Relaxed structures from a DFT study of these cases:
- Sn on In's site near the interface of amorphous HfO2 on amorphous In2O3
- Sn on In's site with added H near the interface of amorphous HfO2 on amorphous In2O3

They can include metastable forms and reference structures, such as a clean host or a free molecule. Learned potentials proposed many of the starting structures, and made any amorphous part.

A periodic cell (HHf40In52O158, charge -1), relaxed in HSE06:
251
Lattice="11 0 0 0 11 0 0 0 26.2338" pbc="T T T"
O 10.88 9.487 0.03
Hf 5.484 5.561 0.31
O 9.509 7.177 0.313
Hf 7.711 8.121 0.255
O 5.778 9.48 0.28
O 10.964 4.533 0.423
O 1.05 0.848 0.547
O 3.79 6.503 0.532
In 9.826 0.22 0.625
O 7.739 0.809 0.709
In 1.735 5.698 0.706
O 2.701 3.681 0.971
O 2.752 9.737 1.097
In 5.725 0.369 1.382
In 0.762 2.871 1.376
In 4.232 8.332 1.424
O 3.783 1.308 1.593
O 6.413 7.186 1.607
O 8.629 9.325 1.719
O 9.9 1.948 1.886
In 10.711 8.369 1.937
In 7.962 2.889 2.001
O 5.548 4.664 2.078
O 1.507 7.321 2.101
In 2.114 0.18 2.458
O 6.129 2.071 2.562
In 4.206 3.111 2.678
O 8.314 4.8 2.821
O 1.05 4.827 2.866
O 0.195 10.219 3.089
O 1.361 1.992 3.255
O 5.628 10.288 3.257
In 6.604 5.928 3.39
O 4.163 7.668 3.411
In 7.444 9.281 3.387
In 10.162 5.318 3.552
O 10.112 7.42 3.74
In 2.326 6.544 3.836
In 10.275 1.456 3.923
O 8.252 2.118 4.061
O 3.495 4.559 4.145
O 7.255 7.578 4.406
In 6.354 1.066 4.536
O 2.644 10.655 4.516
O 4.407 2.08 4.623
In 1.594 3.644 4.628
O 10.465 3.442 4.703
In 4.174 9.143 4.911
O 7.86 10.552 4.948
In 0.776 9.692 5.09
O 2.188 8.125 5.331
O 6.462 5.053 5.36
In 8.358 3.589 5.582
O 9.292 5.471 5.617
O 1.336 5.609 5.582
In 9.031 7.497 5.593
O 10.621 0.495 5.702
In 4.804 3.847 5.776
In 3.216 0.968 6.147
O 6.748 2.417 6.208
O 4.961 10.719 6.262
O 1.791 2.552 6.392
O 10.343 8.933 6.462
O 4.591 7.968 6.633
In 8.878 10.489 6.725
In 10.816 4.978 6.997
In 2.659 6.793 7.024
In 6.062 6.477 7.101
O 7.702 7.838 7.102
O 4.238 5.319 7.218
O 4.251 2.51 7.361
O 9.685 3.164 7.433
In 0.314 1.574 7.522
O 1.845 10.934 7.62
In 6.057 1.505 7.888
In 5.227 9.46 8.145
O 7.311 10.78 8.133
O 1.609 5.028 8.153
O 10.074 6.416 8.313
O 10.064 0.13 8.387
In 2.992 3.612 8.568
O 7.324 5.194 8.576
O 1.612 7.705 8.553
In 0.366 9.338 8.582
In 8.273 7.228 9.043
O 4.694 0.458 9.071
O 6.053 7.709 9.07
H 3.745 9.236 9.228
O 1.527 2.166 9.363
In 8.73 3.551 9.357
O 6.726 2.503 9.599
In 2.66 0.325 9.665
In 0.682 6.079 9.688
O 9.555 8.896 9.676
O 10.473 4.373 10.048
In 8.546 10.827 9.989
In 6.082 4.567 10.13
O 4.104 4.176 10.176
O 1.284 10.008 10.476
O 9.337 1.824 10.647
In 5.536 0.983 10.93
O 6.552 10.086 10.877
In 0.373 2.86 11.091
In 5.64 8.039 11.119
O 7.925 7.362 11.165
O 7.848 4.322 11.338
O 3.56 7.393 11.269
O 0.466 7.153 11.429
O 3.545 1.12 11.462
O 1.696 4.705 11.569
O 5.734 5.939 11.693
In 9.701 8.287 11.779
In 2.007 8.599 11.814
In 3.678 5.388 11.946
O 8.989 10.281 12.05
In 8.308 2.637 12.433
O 6.764 1.243 12.506
O 0.919 1.575 12.741
In 7.654 5.944 12.707
O 10.255 3.68 12.9
In 0.218 5.509 12.902
In 3.004 2.268 13.117
O 4.467 3.692 13.118
O 5.812 8.662 13.178
In 7.142 10.268 13.166
In 10.477 0.003 13.278
O 0.178 9.058 13.277
O 9.514 6.799 13.373
O 3.088 9.06 13.531
O 9.265 1.56 14.01
O 7.205 3.463 14.2
O 1.646 3.851 14.236
O 3.983 6.067 14.16
O 3.62 1.002 14.639
Hf 0.116 2.632 14.604
O 6.732 6 14.555
O 0.779 6.39 14.711
Hf 4.503 8.078 14.69
O 8.717 9.232 14.686
Hf 5.417 4.311 14.793
In 2.225 10.407 14.808
O 6.885 0.321 15.129
O 0.49 0.521 15.121
Hf 10.43 8.008 15.089
Hf 2.433 5.482 15.506
Hf 7.932 2.18 15.609
O 9.686 3.606 15.669
O 1.186 8.804 15.709
O 6.132 8.376 15.842
O 3.614 3.852 15.94
O 3.839 9.732 16.066
Hf 4.921 0.597 16.192
O 5.902 2.569 16.27
O 9.233 6.508 16.258
O 3.32 7.165 16.314
Hf 7.151 6.818 16.424
Hf 8.084 10.043 16.46
O 9.133 0.802 16.583
O 0.902 2.414 16.605
O 5.72 5.336 16.689
O 10.046 9.357 16.903
Hf 9.39 4.721 17.286
Hf 0.085 0.732 17.381
O 1.744 5.035 17.359
Hf 2.268 8.51 17.369
O 8.034 3.216 17.47
O 6.252 10.683 17.465
O 3.671 1.141 17.638
Hf 2.579 3.104 17.635
O 7.828 8.351 17.744
O 1.52 10.395 17.874
Hf 6.241 3.968 17.99
O 0.663 7.469 18.138
O 7.644 5.599 18.243
O 4.408 3.413 18.557
O 10.614 4.427 18.777
Hf 9.915 8.594 18.805
O 8.485 10.343 18.825
O 10.096 1.515 19.032
O 1.511 1.648 18.953
Hf 6.577 9.643 19.109
O 3.179 9.02 19.189
Hf 2.926 0.125 19.369
Hf 1.212 5.803 19.357
O 5.841 7.813 19.395
O 2.14 3.871 19.621
O 3.138 6.27 19.576
O 9.043 7.174 19.908
O 4.977 10.687 19.914
Hf 0.252 2.896 20.114
O 6.141 4.434 20.081
Hf 7.143 6.37 20.226
O 10.506 9.857 20.251
Hf 8.962 0.55 20.426
Hf 4.105 3.617 20.521
Hf 4.021 7.657 20.523
O 7.225 1.754 20.606
O 0.496 7.385 20.654
O 3.672 1.657 20.794
O 7.198 10.195 21.057
O 0.294 4.873 21.167
O 1.938 10.699 21.217
O 9.616 2.425 21.331
O 8.437 5.096 21.29
Hf 5.65 0.724 21.538
O 5.474 6.633 21.524
Hf 0.849 9.051 21.748
Hf 7.447 3.454 21.829
Hf 9.908 6.497 21.842
O 1.11 2.43 21.98
O 3.218 4.678 21.958
O 7.808 7.542 22.02
O 5.39 2.807 22.137
O 2.778 8.025 22.068
O 9.34 0.068 22.373
O 10.011 8.476 22.655
O 4.273 10.894 22.733
Hf 2.506 1.038 22.8
Hf 8.048 9.515 22.89
Hf 1.336 4.414 22.991
O 6.461 4.756 23.185
O 0.663 6.417 23.18
Hf 10.256 1.734 23.266
Hf 6.48 6.776 23.397
O 6.794 0.272 23.509
O 8.234 2.72 23.488
Hf 4.437 4.377 23.616
O 6.152 8.805 23.637
O 0.85 0.545 23.807
O 3.022 2.79 23.802
O 9.247 6.223 23.927
O 1.133 8.977 23.856
O 10.787 3.597 23.992
O 4.575 6.41 24.029
Hf 2.599 7.266 24.048
O 2.524 5.188 24.446
Hf 5.024 10.273 24.553
Hf 10.456 7.829 24.716
O 8.561 8.966 24.81
O 3.163 0.437 24.864
O 3.488 8.912 24.921
O 9.393 1.065 24.998
Hf 7.463 1.709 25.086
In 9.431 4.657 25.292
O 6.892 6.54 25.428
O 4.98 3.897 25.517
Hf 1.764 10.133 25.53
O 5.502 1.119 25.567
O 1.225 7.247 25.612
In 3.573 2.251 25.872
O 7.908 3.501 26.139

A periodic cell (HHf40In52O158, net moment 1 μB), relaxed in HSE06:
251
Lattice="11 0 0 0 11 0 0 0 26.2338" pbc="T T T"
O 10.87 9.506 0.014
Hf 7.718 8.123 0.241
O 9.518 7.162 0.276
O 5.786 9.46 0.282
O 0 4.554 0.418
Hf 5.58 5.516 0.358
O 3.879 6.461 0.513
In 9.829 0.243 0.627
O 1.049 0.863 0.562
In 1.797 5.688 0.572
O 7.739 0.849 0.727
O 2.719 3.683 0.989
O 2.732 9.728 1.085
In 5.738 0.354 1.396
In 0.77 2.905 1.418
In 4.209 8.322 1.353
O 3.793 1.295 1.603
O 6.538 7.116 1.62
O 8.657 9.327 1.689
O 9.909 1.969 1.9
In 10.738 8.342 1.905
In 7.958 2.874 2.044
O 1.518 7.252 2.045
O 5.588 4.621 2.126
In 2.118 0.174 2.45
O 6.132 2.037 2.614
In 4.214 3.085 2.704
O 1.047 4.785 2.916
O 8.327 4.744 2.962
O 0.226 10.174 3.076
O 5.667 10.231 3.246
O 1.369 1.97 3.286
O 4.204 7.606 3.33
In 6.612 5.914 3.432
In 7.493 9.229 3.361
In 10.187 5.337 3.629
In 2.373 6.465 3.755
O 10.105 7.449 3.757
In 10.294 1.452 3.928
O 8.266 2.043 4.102
O 3.515 4.528 4.183
O 7.225 7.576 4.465
O 2.686 10.578 4.499
In 6.37 0.984 4.554
O 4.382 2.022 4.643
In 1.598 3.619 4.662
O 10.455 3.436 4.752
In 4.236 9.075 4.828
In 0.819 9.605 5.044
O 7.923 10.463 4.955
O 2.252 8.037 5.288
O 6.473 5.01 5.397
In 8.356 3.583 5.561
O 1.314 5.578 5.605
In 9.01 7.539 5.619
O 10.716 0.476 5.691
O 9.283 5.51 5.707
In 4.846 3.726 5.801
In 3.221 0.889 6.119
O 5.102 10.691 6.149
O 6.715 2.402 6.218
O 1.845 2.566 6.439
O 10.423 8.901 6.516
O 4.67 7.898 6.583
In 9.013 10.556 6.677
In 2.724 6.657 6.9
In 10.804 4.986 7.064
In 6.091 6.346 7.113
O 4.256 5.189 7.233
O 7.66 7.863 7.182
O 9.666 3.148 7.426
In 0.343 1.599 7.522
O 4.226 2.346 7.452
O 1.883 10.892 7.586
In 6.017 1.358 7.838
In 5.75 9.338 7.828
O 7.423 10.761 8.083
O 1.642 5.098 8.187
O 10.128 0.139 8.406
O 10.227 6.521 8.396
In 2.986 3.599 8.54
O 7.335 5.175 8.605
O 1.907 7.764 8.564
In 0.356 9.312 8.574
O 4.725 10.944 8.962
In 8.332 7.173 9.078
O 5.947 7.671 9.07
H 2.585 7.948 9.239
In 8.681 3.452 9.335
O 1.528 2.158 9.366
In 2.69 0.342 9.551
O 6.626 2.41 9.556
O 9.59 8.891 9.712
In 0.705 5.921 9.841
O 10.459 4.256 9.959
In 8.633 10.805 10.018
In 6.037 4.523 10.142
O 4.051 4.204 10.181
O 1.45 9.896 10.349
O 9.293 1.794 10.649
In 5.617 0.835 10.78
O 6.658 10.012 10.842
In 0.344 2.812 11.12
O 3.49 7.471 11.109
In 5.647 8.026 11.107
O 7.932 7.309 11.154
O 3.653 1.072 11.281
O 7.795 4.274 11.314
O 1.648 4.783 11.549
O 0.445 7.166 11.452
O 5.702 5.947 11.687
In 9.677 8.275 11.826
In 3.642 5.452 11.936
In 1.948 8.619 11.913
O 8.976 10.27 12.102
In 8.259 2.601 12.431
O 6.685 1.228 12.47
In 7.636 5.898 12.714
O 1.101 1.726 12.784
O 10.212 3.681 12.855
In 3.153 2.166 12.953
In 0.207 5.509 13.007
O 4.406 3.741 13.115
O 5.783 8.666 13.144
In 7.071 10.283 13.148
O 0.183 9.04 13.309
O 9.479 6.786 13.408
O 3.106 9.098 13.542
In 10.162 10.794 13.715
O 9.253 1.61 14.021
O 3.944 6.136 14.134
O 7.172 3.46 14.185
O 1.482 4.1 14.297
O 3.676 1.01 14.586
Hf 0.149 2.666 14.555
O 6.697 6.005 14.558
Hf 4.505 8.121 14.716
O 8.782 9.356 14.668
Hf 5.39 4.323 14.799
O 0.787 6.517 14.766
In 2.235 10.47 14.795
O 6.888 0.343 15.131
O 0.499 0.566 15.14
Hf 10.452 7.999 15.176
Hf 2.429 5.54 15.526
Hf 7.934 2.213 15.625
O 9.672 3.612 15.663
O 1.184 8.906 15.729
O 6.202 8.436 15.783
O 3.584 3.886 15.918
O 3.849 9.78 16.066
Hf 4.922 0.637 16.2
O 5.89 2.606 16.27
O 9.197 6.516 16.259
O 3.343 7.234 16.327
Hf 7.133 6.833 16.442
Hf 8.051 10.06 16.503
O 9.145 0.801 16.57
O 0.92 2.467 16.577
O 5.695 5.356 16.693
O 9.996 9.29 16.902
Hf 9.378 4.726 17.283
Hf 0.101 0.822 17.408
O 1.754 5.087 17.378
Hf 2.267 8.571 17.376
O 8.023 3.226 17.484
O 6.243 10.727 17.48
O 3.646 1.178 17.622
Hf 2.57 3.156 17.642
O 7.774 8.367 17.759
O 1.479 10.441 17.91
Hf 6.23 3.993 18.003
O 0.666 7.504 18.108
O 7.631 5.616 18.241
O 4.395 3.446 18.561
O 10.611 4.465 18.769
Hf 9.929 8.619 18.84
O 8.481 10.369 18.812
O 1.495 1.712 18.943
O 10.077 1.575 19.035
Hf 6.564 9.68 19.131
O 3.176 9.081 19.183
Hf 2.918 0.179 19.383
Hf 1.204 5.846 19.352
O 5.82 7.856 19.387
O 2.132 3.92 19.634
O 3.126 6.318 19.568
O 9.02 7.213 19.907
O 4.967 10.733 19.923
Hf 0.237 2.95 20.133
O 6.123 4.469 20.082
Hf 7.126 6.404 20.223
O 10.491 9.92 20.26
Hf 8.95 0.592 20.431
Hf 4.091 3.666 20.531
Hf 4.01 7.705 20.51
O 7.212 1.798 20.612
O 0.458 7.449 20.611
O 3.659 1.705 20.794
O 7.197 10.239 21.056
O 0.277 4.919 21.167
O 1.919 10.759 21.213
O 9.601 2.466 21.341
O 8.422 5.133 21.282
O 5.459 6.669 21.497
Hf 5.64 0.772 21.55
Hf 0.835 9.104 21.737
Hf 7.433 3.496 21.841
Hf 9.891 6.533 21.839
O 1.1 2.481 21.988
O 3.198 4.717 21.976
O 7.79 7.574 22.019
O 2.756 8.09 22.034
O 5.372 2.848 22.145
O 9.325 0.114 22.38
O 10 8.515 22.641
O 4.258 10.937 22.736
Hf 2.489 1.084 22.812
Hf 8.041 9.553 22.894
Hf 1.32 4.454 23.002
O 6.438 4.801 23.18
O 0.682 6.474 23.15
Hf 10.236 1.782 23.282
Hf 6.434 6.825 23.378
O 6.78 0.32 23.514
O 8.212 2.765 23.505
Hf 4.424 4.411 23.63
O 6.139 8.853 23.622
O 0.833 0.6 23.819
O 3.008 2.829 23.818
O 1.128 9.038 23.83
O 9.275 6.252 23.914
O 4.523 6.457 23.945
O 10.765 3.648 23.995
Hf 2.589 7.318 24.003
O 2.493 5.227 24.489
Hf 5.016 10.31 24.547
Hf 10.458 7.869 24.695
O 8.563 8.992 24.8
O 3.153 0.464 24.866
O 3.486 8.939 24.912
O 9.373 1.114 25.013
Hf 7.449 1.762 25.107
In 9.434 4.721 25.331
O 6.87 6.57 25.395
O 4.996 3.907 25.515
Hf 1.752 10.156 25.527
O 5.501 1.127 25.59
O 1.244 7.319 25.588
In 3.575 2.262 25.886
O 7.884 3.571 26.181
